Relaxed crystal structures

Sr3Au2Zn2P4 (P-3m1), relaxed in r2SCAN+rVV10:
{"group": "P-3m1", "cell": {"a": 4.239, "c": 15.441}, "sites": [["Sr", "1a", 0, 0, 0], ["Sr", "2c", 0, 0, 0.2771], ["Au", "2d", "1/3", "2/3", 0.1384], ["Zn", "2d", "1/3", "2/3", 0.5586], ["P", "2d", "1/3", "2/3", 0.3992], ["P", "2d", "1/3", "2/3", 0.8614]]}

SrAuZn (Pnma), relaxed in r2SCAN+rVV10:
{"group": "Pnma", "cell": {"a": 7.598, "b": 4.673, "c": 7.806}, "sites": [["Sr", "4c", 0.0033, 0.25, 0.6988], ["Au", "4c", 0.3027, 0.25, 0.4095], ["Zn", "4c", 0.1769, 0.25, 0.0816]]}

SrZn5 (P6/mmm), relaxed in r2SCAN+rVV10:
{"group": "P6/mmm", "cell": {"a": 5.439, "c": 4.186}, "sites": [["Sr", "1a", 0, 0, 0], ["Zn", "2c", "1/3", "2/3", 0], ["Zn", "3g", 0.5, 0, 0.5]]}

SrAu4Zn2 (I4/mmm), relaxed in r2SCAN+rVV10:
{"group": "I4/mmm", "cell": {"a": 7.023, "c": 5.317}, "sites": [["Sr", "2a", 0, 0, 0], ["Au", "8h", 0.3023, 0.3023, 0], ["Zn", "4d", 0, 0.5, 0.25]]}

SrAu4Zn (Cmmm), relaxed in r2SCAN+rVV10:
{"group": "Cmmm", "cell": {"a": 5.871, "b": 9.299, "c": 4.451}, "sites": [["Sr", "2a", 0, 0, 0], ["Zn", "2c", 0.5, 0, 0.5], ["Au", "4f", 0.25, 0.25, 0.5], ["Au", "4i", 0, 0.3458, 0]]}

SrAu4Zn (P-6m2), relaxed in r2SCAN+rVV10:
{"group": "P-6m2", "cell": {"a": 5.733, "c": 4.321}, "sites": [["Sr", "1a", 0, 0, 0], ["Zn", "1c", "1/3", "2/3", 0], ["Au", "1e", "2/3", "1/3", 0], ["Au", "3k", 0.496, 0.504, 0.5]]}

SrAu4 (Cmmm), relaxed in r2SCAN+rVV10:
{"group": "Cmmm", "cell": {"a": 5.638, "b": 9.141, "c": 4.432}, "sites": [["Sr", "2a", 0, 0, 0], ["Au", "4f", 0.25, 0.25, 0.5], ["Au", "4i", 0, 0.3465, 0]]}

SrAu2 (P6/mmm), relaxed in PBEsol:
{"group": "P6/mmm", "cell": {"a": 4.71, "c": 3.836}, "sites": [["Sr", "1a", 0, 0, 0], ["Au", "2d", "1/3", "2/3", 0.5]]}

SrAuZn (P-6m2), relaxed in PBEsol:
{"group": "P-6m2", "cell": {"a": 4.501, "c": 4.146}, "sites": [["Sr", "1a", 0, 0, 0], ["Au", "1d", "1/3", "2/3", 0.5], ["Zn", "1f", "2/3", "1/3", 0.5]]}

SrZn2 (P6/mmm), relaxed in PBEsol:
{"group": "P6/mmm", "cell": {"a": 4.475, "c": 4.162}, "sites": [["Sr", "1a", 0, 0, 0], ["Zn", "2d", "1/3", "2/3", 0.5]]}

SrAu2 (P6/mmm), relaxed in r2SCAN+rVV10:
{"group": "P6/mmm", "cell": {"a": 4.732, "c": 3.841}, "sites": [["Sr", "1a", 0, 0, 0], ["Au", "2d", "1/3", "2/3", 0.5]]}

Sr2Au3Zn (Pmm2), relaxed in r2SCAN+rVV10:
{"group": "Pmm2", "cell": {"a": 4.586, "b": 4.017, "c": 8.055}, "sites": [["Sr", "1a", 0, 0, 0.327], ["Sr", "1c", 0.5, 0, 0.8084], ["Zn", "1b", 0, 0.5, -0.0084], ["Au", "1d", 0.5, 0.5, 0.1321], ["Au", "1d", 0.5, 0.5, 0.4768], ["Au", "1b", 0, 0.5, 0.6732]]}

Sr2Au9 (Pmmm), relaxed in PBEsol:
{"group": "Pmmm", "cell": {"a": 5.597, "b": 9.456, "c": 4.481}, "sites": [["Sr", "1a", 0, 0, 0], ["Sr", "1f", 0.5, 0.5, 0], ["Au", "1d", 0.5, 0, 0.5], ["Au", "4z", 0.2485, 0.2693, 0.5], ["Au", "2m", 0, 0.3459, 0], ["Au", "2o", 0.5, 0.1678, 0]]}
